Relaxed crystal structures

CaNiSi3 (I4mm), relaxed in r2SCAN:
{"group": "I4mm", "cell": {"a": 4.064, "c": 9.645}, "sites": [["Ca", "2a", 0, 0, 0], ["Ni", "2a", 0, 0, 0.3563], ["Si", "2a", 0, 0, 0.5911], ["Si", "4b", 0, 0.5, 0.2481]]}

NiBeSi3 (P3m1), relaxed in r2SCAN:
{"group": "P3m1", "cell": {"a": 3.849, "c": 5.978}, "sites": [["Ni", "1a", 0, 0, 0], ["Si", "1b", "1/3", "2/3", 0.083], ["Si", "1b", "1/3", "2/3", 0.4807], ["Si", "1a", 0, 0, 0.6223], ["Be", "1c", "2/3", "1/3", 0.9807]]}

NiBeSi3 (R3m), relaxed in r2SCAN:
{"group": "R3m", "cell": {"a": 3.81, "c": 18.177}, "sites": [["Ni", "3a", 0, 0, 0], ["Si", "3a", 0, 0, 0.3635], ["Si", "3a", 0, 0, 0.496], ["Si", "3a", 0, 0, 0.8776], ["Be", "3a", 0, 0, 0.6501]]}

CaNiSi3 (P4mm), relaxed in r2SCAN:
{"group": "P4mm", "cell": {"a": 4.104, "c": 4.797}, "sites": [["Ca", "1a", 0, 0, 0], ["Ni", "1b", 0.5, 0.5, 0.7419], ["Si", "1b", 0.5, 0.5, 0.2118], ["Si", "2c", 0.5, 0, 0.5124]]}
